Relaxed structures: GaSe on SbI3

In the stack, the two sheets are strained by up to about 3% to share a cell.

The stack (Ga26I18Sb6Se26), relaxed in r2SCAN+rVV10:
76
Lattice="13.2093 0 0 -6.6047 11.4396 0 0 0 26.0172" pbc="T T F"
I 4.323 2.498 7.039
I 8.885 2.495 7.04
I 0.002 2.634 7.041
I -2.28 6.306 7.04
I 2.283 6.313 7.039
I 6.607 6.447 7.041
I -4.324 10.121 7.042
I 4.323 10.124 7.041
I -0.004 10.261 7.039
Sb 8.81 0.004 8.778
Sb -2.203 3.819 8.778
Sb 2.202 3.809 8.775
Sb 4.399 7.623 8.777
Sb 8.802 7.627 8.775
Sb -2.195 11.438 8.773
I 6.609 1.187 10.517
I 2.279 1.329 10.504
I 10.918 1.311 10.518
I -0.008 4.994 10.521
I 4.324 5.129 10.523
I 8.886 5.127 10.524
I 6.61 8.797 10.511
I -2.27 8.95 10.507
I 2.281 8.935 10.52
Se 2.34 0.748 14.239
Se 12.002 1.637 14.223
Se 8.439 2.52 14.206
Se 4.882 3.393 14.211
Se 1.331 4.272 14.215
Se -2.225 5.156 14.21
Se 7.421 6.038 14.211
Se 3.866 6.922 14.214
Se 0.31 7.797 14.208
Se -3.253 8.672 14.231
Se 6.405 9.563 14.233
Se 2.851 10.445 14.215
Se -0.711 11.312 14.221
Ga 0.305 0.169 15.433
Ga 9.96 1.056 15.418
Ga 6.407 1.935 15.419
Ga 2.849 2.811 15.424
Ga -0.705 3.689 15.42
Ga 8.952 4.571 15.415
Ga 5.391 5.451 15.417
Ga 1.835 6.328 15.418
Ga -1.715 7.205 15.421
Ga 7.928 8.084 15.426
Ga 4.369 8.973 15.423
Ga 0.821 9.852 15.42
Ga -2.737 10.724 15.431
Ga 0.304 0.167 17.855
Ga 9.96 1.056 17.852
Ga 6.406 1.937 17.851
Ga 2.845 2.807 17.853
Ga -0.707 3.685 17.852
Ga 8.952 4.571 17.851
Ga 5.391 5.45 17.852
Ga 1.834 6.328 17.852
Ga -1.714 7.207 17.852
Ga 7.93 8.085 17.854
Ga 4.373 8.972 17.854
Ga 0.821 9.854 17.852
Ga -2.74 10.727 17.854
Se 2.34 0.755 19.056
Se 11.993 1.636 19.058
Se 8.438 2.519 19.057
Se 4.88 3.397 19.055
Se 1.325 4.275 19.057
Se -2.228 5.156 19.057
Se 7.424 6.034 19.057
Se 3.865 6.916 19.055
Se 0.312 7.798 19.056
Se -3.246 8.673 19.054
Se 6.406 9.554 19.057
Se 2.85 10.441 19.056
Se -0.705 11.318 19.053
